Relaxed point defects in Mo6PtRu3N2 (R32)

Each is one defect in a periodic cell, named by the atoms that it adds and removes. Nearby atoms may have rearranged, and its site needn't be the most stable one. Unless it was free, the lattice is the bulk crystal's, which may come from another functional.

One N vacancy (Mo24N7Pt4Ru12), relaxed in r2SCAN:
47
Lattice="4.7994 8.3127 0 4.7994 -8.3127 0 4.7994 2.7709 -7.9122" pbc="T T T"
Pt 9.599 5.542 -7.672
Ru 11.476 3.805 -7.179
Ru 7.157 4.785 -7.179
Ru 10.164 8.035 -7.179
Mo 9.317 -3.915 -6.583
Mo 13.13 1.714 -6.583
Mo 6.349 2.201 -6.583
N 8.413 -2.083 -5.945
Mo 10.438 -1.438 -5.917
Mo 7.934 -0.008 -5.917
N 11.995 0.015 -5.945
Mo 10.424 1.445 -5.917
N 8.388 2.068 -5.945
Mo 6.387 -2.351 -5.316
Mo 9.169 3.957 -5.316
Mo 8.441 6.706 -5.316
Ru 7.137 -4.857 -4.715
Ru 5.437 0.297 -4.715
Ru 6.623 4.56 -4.715
Pt 4.799 2.771 -4.215
N 4.799 -2.771 -3.956
Mo 8.838 -2.771 -3.956
Mo 2.78 0.727 -3.956
Mo 7.579 2.044 -3.956
Pt 9.599 0 -3.697
Ru 7.137 -0.685 -3.198
Ru 10.237 2.474 -3.198
Ru 6.623 6.523 -3.198
Mo 6.387 -3.191 -2.596
Mo 4.369 -1.186 -2.596
Mo 8.441 4.377 -2.596
N 3.589 0.703 -1.967
Mo 5.625 1.326 -1.996
Mo 3.135 2.778 -1.996
N 7.196 2.756 -1.967
Mo 5.638 4.209 -1.996
N 3.614 4.853 -1.967
Mo 1.55 0.57 -1.329
Mo 8.331 1.057 -1.329
Mo 4.518 6.686 -1.329
Ru 5.365 -5.265 -0.733
Ru 2.357 -2.014 -0.733
Ru 6.676 -1.035 -0.733
Pt 4.799 -2.771 -0.241
Mo 2.78 -4.816 0
Mo 4.038 0 0
Mo 2.78 4.816 0
